Relaxed crystal structures

MgFeV(P2O7)2 (P1), relaxed in r2SCAN+U:
{"group": "P1", "cell": {"a": 4.885, "b": 6.869, "c": 8.221, "alpha": 90.1, "beta": 88.61, "gamma": 70.92}, "sites": [["Mg", "1a", -0.0029, -0.0074, 0.008], ["Fe", "1a", 1.0106, 0.9633, 0.62], ["V", "1a", 0.5788, 0.4294, 0.1441], ["P", "1a", 0.0273, 0.6087, 0.9163], ["P", "1a", 0.186, 0.1787, 0.3214], ["P", "1a", 0.4156, 0.2078, 0.8171], ["P", "1a", 0.5956, 0.7805, 0.4143], ["O", "1a", 0.0677, 0.1872, 0.4927], ["O", "1a", 0.1993, 0.6616, 0.0549], ["O", "1a", 0.2014, 0.0881, 0.8295], ["O", "1a", 0.2373, 0.4464, 0.794], ["O", "1a", 0.3311, 0.3364, 0.2885], ["O", "1a", 0.4051, 0.7868, 0.5632], ["O", "1a", 0.4187, 0.9542, 0.2873], ["O", "1a", 0.5719, 0.1964, 0.9801], ["O", "1a", 0.6193, 0.1539, 0.6735], ["O", "1a", 0.6688, 0.5848, 0.3136], ["O", "1a", 0.7928, 0.5265, 0.9728], ["O", "1a", 0.8701, 0.8267, 0.4516], ["O", "1a", 0.9178, 0.8097, 0.8217], ["O", "1a", 0.9593, 0.1836, 0.1924]]}

V7(PO4)6 (P-1), relaxed in r2SCAN+U:
{"group": "P-1", "cell": {"a": 6.398, "b": 8.084, "c": 9.267, "alpha": 106, "beta": 108.43, "gamma": 101.95}, "sites": [["V", "1a", 0, 0, 0], ["V", "2i", 0.0454, 0.7127, 0.5205], ["V", "2i", 0.2746, 0.8107, 0.2829], ["V", "2i", 0.3908, 0.4646, 0.1172], ["P", "2i", 0.0956, 0.593, 0.8367], ["P", "2i", 0.2254, 0.142, 0.7686], ["P", "2i", 0.3982, 0.2418, 0.3725], ["O", "2i", 0.0149, 0.1781, 0.6586], ["O", "2i", 0.0684, 0.5464, 0.6556], ["O", "2i", 0.1309, 0.7868, 0.929], ["O", "2i", 0.1231, 0.5327, 0.1644], ["O", "2i", 0.2088, 0.945, 0.7051], ["O", "2i", 0.2262, 0.1985, 0.9437], ["O", "2i", 0.2471, 0.2862, 0.4659], ["O", "2i", 0.2737, 0.05, 0.2389], ["O", "2i", 0.3057, 0.5335, 0.9167], ["O", "2i", 0.3664, 0.7514, 0.5027], ["O", "2i", 0.4534, 0.2615, 0.773], ["O", "2i", 0.4506, 0.3739, 0.2893]]}
